Relaxed structures from a DFT study of PO adsorbed on Al-terminated γ-TiAl(110)

They can include metastable forms and reference structures, such as a clean host or a free molecule. Learned potentials proposed many of the starting structures, and made any amorphous part.

A slab (Al48OPTi36), relaxed in rev-vdW-DF2 with the first 48 atoms held:
86
Lattice="12.1905 0 0 -4.0635 11.2331 0 0 0 22.5" pbc="T T F"
Al 0 1.404 6
Al 4.064 1.404 6
Al 8.127 1.404 6
Al 0 4.212 6
Al 4.064 4.212 6
Al 8.127 4.212 6
Al 0 7.021 6
Al 4.064 7.021 6
Al 8.127 7.021 6
Al 0 9.829 6
Al 4.064 9.829 6
Al 8.127 9.829 6
Ti 2.032 0 7.404
Ti 6.095 0 7.404
Ti 10.159 0 7.404
Ti 2.032 2.808 7.404
Ti 6.095 2.808 7.404
Ti 10.159 2.808 7.404
Ti -2.032 5.617 7.404
Ti 2.032 5.617 7.404
Ti 6.095 5.617 7.404
Ti -2.032 8.425 7.404
Ti 2.032 8.425 7.404
Ti 6.095 8.425 7.404
Al 0 1.404 8.808
Al 4.064 1.404 8.808
Al 8.127 1.404 8.808
Al 0 4.212 8.808
Al 4.064 4.212 8.808
Al 8.127 4.212 8.808
Al 0 7.021 8.808
Al 4.064 7.021 8.808
Al 8.127 7.021 8.808
Al 0 9.829 8.808
Al 4.064 9.829 8.808
Al 8.127 9.829 8.808
Ti 2.032 0 10.212
Ti 6.095 0 10.212
Ti 10.159 0 10.212
Ti 2.032 2.808 10.212
Ti 6.095 2.808 10.212
Ti 10.159 2.808 10.212
Ti -2.032 5.617 10.212
Ti 2.032 5.617 10.212
Ti 6.095 5.617 10.212
Ti -2.032 8.425 10.212
Ti 2.032 8.425 10.212
Ti 6.095 8.425 10.212
Al 4.085 1.4 11.611
Al 8.098 1.399 11.642
Al 4.081 4.233 11.607
Al 8.116 4.214 11.632
Al -0.009 6.988 11.623
Al 4.068 7.042 11.626
Al 8.125 7.039 11.63
Al 0.005 9.811 11.608
Al 4.063 9.841 11.643
Al 8.127 9.852 11.644
Al 0.004 1.409 11.714
Al -0.01 4.178 11.655
Ti 2.167 2.826 13.027
Ti 6.085 2.834 13.019
Ti 2.077 5.602 13.039
Ti 10.123 5.58 13.027
Ti 6.084 5.675 13.003
Ti -1.999 8.405 13.018
Ti 1.987 8.379 13.005
Ti -1.936 11.223 13.029
Ti 2.011 11.197 13.038
Ti 6.1 8.497 13.072
Ti 10.124 0.046 13.153
Ti 10.109 2.785 13.165
Al 0.073 4.187 14.331
Al -0.022 6.969 14.344
Al 4.068 7.036 14.347
Al 4.104 1.4 14.364
Al 4.116 4.248 14.351
Al 7.979 4.261 14.368
Al 8.13 7.042 14.351
Al 0.011 9.787 14.354
Al 3.937 9.777 14.363
Al 8.197 9.846 14.352
Al 7.73 1.403 14.541
Al 0.434 1.368 14.551
O 9.572 1.275 14.721
P 10.732 2.359 15.562

A slab (Al48OPTi36), relaxed in rev-vdW-DF2 with the first 48 atoms held:
86
Lattice="12.1905 0 0 -4.0635 11.2331 0 0 0 22.5" pbc="T T F"
Al 0 1.404 6
Al 4.064 1.404 6
Al 8.127 1.404 6
Al 0 4.212 6
Al 4.064 4.212 6
Al 8.127 4.212 6
Al 0 7.021 6
Al 4.064 7.021 6
Al 8.127 7.021 6
Al 0 9.829 6
Al 4.064 9.829 6
Al 8.127 9.829 6
Ti 2.032 0 7.404
Ti 6.095 0 7.404
Ti 10.159 0 7.404
Ti 2.032 2.808 7.404
Ti 6.095 2.808 7.404
Ti 10.159 2.808 7.404
Ti -2.032 5.617 7.404
Ti 2.032 5.617 7.404
Ti 6.095 5.617 7.404
Ti -2.032 8.425 7.404
Ti 2.032 8.425 7.404
Ti 6.095 8.425 7.404
Al 0 1.404 8.808
Al 4.064 1.404 8.808
Al 8.127 1.404 8.808
Al 0 4.212 8.808
Al 4.064 4.212 8.808
Al 8.127 4.212 8.808
Al 0 7.021 8.808
Al 4.064 7.021 8.808
Al 8.127 7.021 8.808
Al 0 9.829 8.808
Al 4.064 9.829 8.808
Al 8.127 9.829 8.808
Ti 2.032 0 10.212
Ti 6.095 0 10.212
Ti 10.159 0 10.212
Ti 2.032 2.808 10.212
Ti 6.095 2.808 10.212
Ti 10.159 2.808 10.212
Ti -2.032 5.617 10.212
Ti 2.032 5.617 10.212
Ti 6.095 5.617 10.212
Ti -2.032 8.425 10.212
Ti 2.032 8.425 10.212
Ti 6.095 8.425 10.212
Al -0.001 1.386 11.635
Al 4.068 1.396 11.634
Al 8.102 1.43 11.61
Al 0.006 4.195 11.627
Al 4.058 4.211 11.63
Al 8.124 4.23 11.634
Al 0.014 7.02 11.627
Al 4.061 7.02 11.626
Al 8.125 7.033 11.638
Al 0.014 9.827 11.643
Al 4.039 9.822 11.626
Al 8.137 9.834 11.682
Ti 10.038 0.019 13.011
Ti 6.071 2.837 13.024
Ti 10.16 2.806 13.022
Ti -1.978 5.606 13.031
Ti 2.015 5.593 13.021
Ti 6.142 0.007 13.058
Ti 2.044 2.775 13.054
Ti 6.076 5.646 13.055
Ti -1.991 8.401 13.065
Ti 2.071 8.414 13.068
Ti 6.074 8.47 13.051
Ti -1.992 11.219 13.092
Al -0.004 1.346 14.338
Al 8.072 1.459 14.34
Al 8.13 4.222 14.339
Al 8.155 6.993 14.343
Al 4.097 1.402 14.359
Al -0.004 4.179 14.361
Al 4.055 4.213 14.359
Al 0.033 7.003 14.359
Al 4.026 6.987 14.351
Al 0.053 9.819 14.373
Al 8.474 9.737 14.638
Al 3.761 9.814 14.691
P 6.218 10.212 15.093
O 4.989 9.8 16.08
